Relaxed structures: P3221 SiO2(10-10) on Pnna BiTaO4(010)

1 cell of SiO2(10-10) on 1 of BiTaO4(010), with [1-210] along [001]; the film is strained by +4.7% and +1.8% in the plane and −1.6% along its normal. The learned potential PET-MAD placed the film on the substrate, for up to three pairs of terminations. DFT then relaxed up to 6 Å on each side of the interface, with the rest of the substrate held and the rest of the film rigid, and the same atoms of each slab alone.

The interface (8 Bi, 62 O, 15 Si and 8 Ta atoms), relaxed in r2SCAN+rVV10:
93
Lattice="4.963 0 0 0 5.6338 0 0 0 57.6" pbc="T T F"
Bi 3.577 4.12 7.193
O 4.352 2.3 7.777
O 0.301 4.998 7.918
O 2.445 0.697 9.025
O 2.577 3.676 9.001
Ta 3.711 1.939 9.577
Ta 1.134 4.866 9.661
O 4.94 0.692 10.34
O 0.056 3.455 10.292
O 2.872 2.343 11.344
O 2.021 5.131 11.445
Bi 1.36 1.409 12.541
Bi 3.603 4.225 12.541
O 2.92 0.492 13.685
O 2.043 3.309 13.685
O 0.035 2.023 14.835
O 4.928 4.84 14.835
Ta 3.722 0.765 15.48
Ta 1.241 3.582 15.48
O 2.446 2.023 16.125
O 2.517 4.84 16.125
O 4.525 0.492 17.276
O 0.438 3.309 17.276
Bi 1.121 1.409 18.419
Bi 3.842 4.225 18.419
O 4.525 2.325 19.563
O 0.438 5.142 19.563
O 2.446 0.793 20.713
O 2.517 3.61 20.713
Ta 3.722 2.052 21.358
Ta 1.241 4.869 21.358
O 0.035 0.793 22.003
O 4.928 3.61 22.003
O 2.92 2.325 23.154
O 2.043 5.142 23.154
Bi 1.36 1.409 24.297
Bi 3.603 4.225 24.297
O 3.096 0.624 25.334
O 2.06 3.351 25.54
O 0.261 5.11 25.985
O 4.958 2.361 27.003
Ta 3.876 0.741 27.108
Ta 1.205 3.909 27.24
O 2.785 4.846 27.725
O 2.477 1.898 27.785
O 0.271 5.469 28.279
O 1.115 3.326 29.543
Bi 1.482 1.129 29.551
O 4.205 1.194 30.317
Si 1.494 3.834 31.043
O 2.912 4.596 30.993
Si 4.02 0.068 31.434
O 0.438 4.872 31.7
O 1.637 2.494 31.974
O 3.512 0.76 32.824
Si 2.506 1.952 33.25
O 3.307 3.239 33.815
O 1.476 1.331 34.332
O 0.302 4.634 34.955
Si 3.826 3.931 35.184
Si 1.346 0.145 35.433
O 2.788 5.078 35.663
O 3.926 2.72 36.26
O 0.83 0.837 36.801
Si 4.866 2.036 37.382
O 0.829 3.234 37.968
O 3.927 1.349 38.504
O 2.787 4.63 39.102
Si 1.346 3.926 39.335
Si 3.828 0.145 39.586
O 0.307 5.078 39.817
O 1.444 2.72 40.414
O 3.312 0.837 40.954
Si 2.384 2.036 41.535
O 3.311 3.234 42.121
O 1.446 1.349 42.657
O 0.305 4.63 43.255
Si 3.828 3.926 43.488
Si 1.346 0.145 43.74
O 2.788 5.078 43.97
O 3.926 2.72 44.567
O 0.824 0.84 45.105
Si 4.882 2.051 45.685
O 0.855 3.235 46.264
O 3.963 1.417 46.855
O 2.756 4.728 47.298
Si 1.356 3.982 47.606
Si 3.815 0.162 47.883
O 0.269 5.065 48.097
O 1.625 2.817 48.712
O 3.251 0.837 49.249
Si 2.921 2.381 49.564
O 3.754 3.307 50.42

The slab of Pnna BiTaO4(010) alone (8 Bi, 32 O and 8 Ta atoms), relaxed in r2SCAN+rVV10:
48
Lattice="4.963 0 0 0 5.6338 0 0 0 35.84" pbc="T T F"
Bi 3.577 4.12 6.701
O 4.352 2.3 7.285
O 0.301 4.998 7.426
O 2.445 0.697 8.533
O 2.577 3.676 8.509
Ta 3.711 1.939 9.085
Ta 1.134 4.866 9.169
O 4.94 0.692 9.848
O 0.056 3.455 9.8
O 2.872 2.343 10.853
O 2.021 5.131 10.953
Bi 1.36 1.409 12.05
Bi 3.603 4.225 12.05
O 2.92 0.492 13.193
O 2.043 3.309 13.193
O 0.035 2.023 14.344
O 4.928 4.84 14.344
Ta 3.722 0.765 14.989
Ta 1.241 3.582 14.989
O 2.446 2.023 15.633
O 2.517 4.84 15.633
O 4.525 0.492 16.784
O 0.438 3.309 16.784
Bi 1.121 1.409 17.927
Bi 3.842 4.225 17.927
O 4.525 2.325 19.071
O 0.438 5.142 19.071
O 2.446 0.793 20.221
O 2.517 3.61 20.221
Ta 3.722 2.052 20.866
Ta 1.241 4.869 20.866
O 0.035 0.793 21.511
O 4.928 3.61 21.511
O 2.92 2.325 22.662
O 2.043 5.142 22.662
Bi 1.36 1.409 23.805
Bi 3.603 4.225 23.805
O 2.937 0.491 24.916
O 2.089 3.317 25.028
O 0.105 1.966 26.081
O 4.784 4.684 26.091
Ta 3.848 0.687 26.684
Ta 1.242 3.605 26.837
O 2.552 2.04 27.332
O 2.256 5.105 27.443
O 4.597 0.475 28.45
O 0.647 3.104 28.569
Bi 1.484 1.185 29.01

The strained slab of P3221 SiO2(10-10) alone (30 O and 15 Si atoms), relaxed in r2SCAN+rVV10:
45
Lattice="4.963 0 0 0 5.6338 0 0 0 33.6" pbc="T T F"
O 4.166 1.401 6.731
O 2.381 4.912 7.225
Si 3.7 0.268 7.64
Si 1.241 4.066 7.863
O 4.775 4.65 8.001
O 1.506 2.711 8.615
O 3.249 0.736 9.178
Si 2.428 1.979 9.761
O 3.314 3.198 10.355
O 1.433 1.352 10.879
O 0.293 4.636 11.466
Si 3.818 3.924 11.707
Si 1.339 0.146 11.964
O 2.781 5.079 12.194
O 3.918 2.721 12.791
O 0.823 0.838 13.332
Si 4.859 2.037 13.913
O 0.822 3.235 14.499
O 3.92 1.35 15.035
O 2.779 4.631 15.633
Si 1.339 3.927 15.866
Si 3.82 0.146 16.117
O 0.299 5.079 16.348
O 1.437 2.721 16.945
O 3.304 0.838 17.485
Si 2.377 2.037 18.066
O 3.303 3.235 18.652
O 1.438 1.35 19.188
O 0.298 4.631 19.786
Si 3.82 3.927 20.019
Si 1.339 0.146 20.271
O 2.781 5.079 20.501
O 3.918 2.721 21.098
O 0.817 0.841 21.636
Si 4.875 2.052 22.216
O 0.848 3.236 22.795
O 3.956 1.418 23.386
O 2.749 4.729 23.829
Si 1.349 3.983 24.137
Si 3.807 0.163 24.414
O 0.262 5.066 24.628
O 1.618 2.817 25.243
O 3.244 0.838 25.78
Si 2.914 2.382 26.095
O 3.747 3.308 26.951

The interface (8 Bi, 62 O, 15 Si and 8 Ta atoms), relaxed in r2SCAN+rVV10:
93
Lattice="4.963 0 0 0 5.6338 0 0 0 57.6" pbc="T T F"
Bi 3.577 4.12 7.254
O 4.352 2.3 7.838
O 0.301 4.998 7.979
O 2.445 0.697 9.086
O 2.577 3.676 9.062
Ta 3.711 1.939 9.638
Ta 1.134 4.866 9.722
O 4.94 0.692 10.401
O 0.056 3.455 10.353
O 2.872 2.343 11.405
O 2.021 5.131 11.506
Bi 1.36 1.409 12.602
Bi 3.603 4.225 12.602
O 2.92 0.492 13.745
O 2.043 3.309 13.745
O 0.035 2.023 14.896
O 4.928 4.84 14.896
Ta 3.722 0.765 15.541
Ta 1.241 3.582 15.541
O 2.446 2.023 16.186
O 2.517 4.84 16.186
O 4.525 0.492 17.337
O 0.438 3.309 17.337
Bi 1.121 1.409 18.48
Bi 3.842 4.225 18.48
O 4.525 2.325 19.623
O 0.438 5.142 19.623
O 2.446 0.793 20.774
O 2.517 3.61 20.774
Ta 3.722 2.052 21.419
Ta 1.241 4.869 21.419
O 0.035 0.793 22.064
O 4.928 3.61 22.064
O 2.92 2.325 23.215
O 2.043 5.142 23.215
Bi 1.36 1.409 24.358
Bi 3.603 4.225 24.358
O 2.945 0.495 25.437
O 2.066 3.328 25.576
O 4.832 2.294 26.534
O 0.075 4.988 26.567
Ta 3.897 0.807 27.2
Ta 1.245 3.62 27.349
O 2.289 1.925 27.839
O 2.507 4.918 27.926
O 4.671 0.811 28.901
O 0.345 3.522 29.142
Bi 1.834 0.834 29.65
O 3.013 2.527 30.437
Si 4.425 3.231 30.49
O 4.152 4.696 31.249
O 0.499 2.322 31.463
O 2.021 0.358 32.379
Si 3.471 5.247 32.611
Si 0.852 1.448 32.786
O 4.481 0.683 33.271
O 3.286 4.014 33.628
O 1.332 2.315 34.044
Si 2.296 3.402 34.736
O 1.38 4.597 35.33
O 3.203 2.683 35.862
O 4.344 0.329 36.461
Si 0.821 5.26 36.694
Si 3.303 1.479 36.945
O 1.861 0.778 37.176
O 0.723 4.054 37.772
O 3.819 2.17 38.313
Si 4.746 3.369 38.894
O 3.82 4.567 39.48
O 0.722 2.683 40.016
O 1.862 0.329 40.614
Si 3.303 5.26 40.847
Si 0.821 1.479 41.098
O 4.342 0.778 41.329
O 3.205 4.054 41.926
O 1.337 2.17 42.466
Si 2.264 3.369 43.047
O 1.338 4.567 43.633
O 3.203 2.683 44.169
O 4.344 0.329 44.767
Si 0.821 5.26 45.001
Si 3.303 1.482 45.249
O 1.869 0.765 45.501
O 0.717 4.062 46.093
O 3.806 2.202 46.606
Si 4.703 3.406 47.205
O 3.879 4.613 47.847
O 0.69 2.659 48.323
O 2.405 0.761 48.976
Si 0.956 1.309 49.083
Si 3.455 5.127 49.373
O 4.794 0.473 49.766
O 2.967 4.06 50.344

The strained slab of P3221 SiO2(10-10) alone (30 O and 15 Si atoms), relaxed in r2SCAN+rVV10:
45
Lattice="4.963 0 0 0 5.6338 0 0 0 33.6" pbc="T T F"
O 3.236 1.978 6.916
Si 4.141 2.99 7.583
O 3.856 4.561 7.782
O 0.536 2.595 8.355
O 1.848 0.299 8.968
Si 3.288 5.243 9.145
Si 0.788 1.41 9.445
O 4.337 0.681 9.748
O 3.157 3.965 10.16
O 1.298 2.148 10.79
Si 2.242 3.34 11.341
O 1.348 4.56 11.926
O 3.203 2.674 12.46
O 4.344 0.32 13.058
Si 0.821 5.251 13.291
Si 3.303 1.47 13.542
O 1.861 0.769 13.773
O 0.723 4.045 14.37
O 3.819 2.161 14.91
Si 4.746 3.36 15.491
O 3.82 4.559 16.077
O 0.722 2.674 16.613
O 1.862 0.32 17.211
Si 3.303 5.251 17.444
Si 0.821 1.47 17.696
O 4.342 0.769 17.926
O 3.205 4.045 18.523
O 1.337 2.161 19.064
Si 2.264 3.36 19.645
O 1.338 4.559 20.23
O 3.203 2.674 20.767
O 4.344 0.32 21.365
Si 0.821 5.251 21.598
Si 3.304 1.473 21.847
O 1.869 0.756 22.099
O 0.718 4.053 22.69
O 3.806 2.193 23.203
Si 4.703 3.397 23.803
O 3.88 4.604 24.445
O 0.69 2.65 24.921
O 2.405 0.752 25.573
Si 0.956 1.3 25.68
Si 3.455 5.119 25.97
O 4.794 0.465 26.363
O 2.967 4.051 26.941
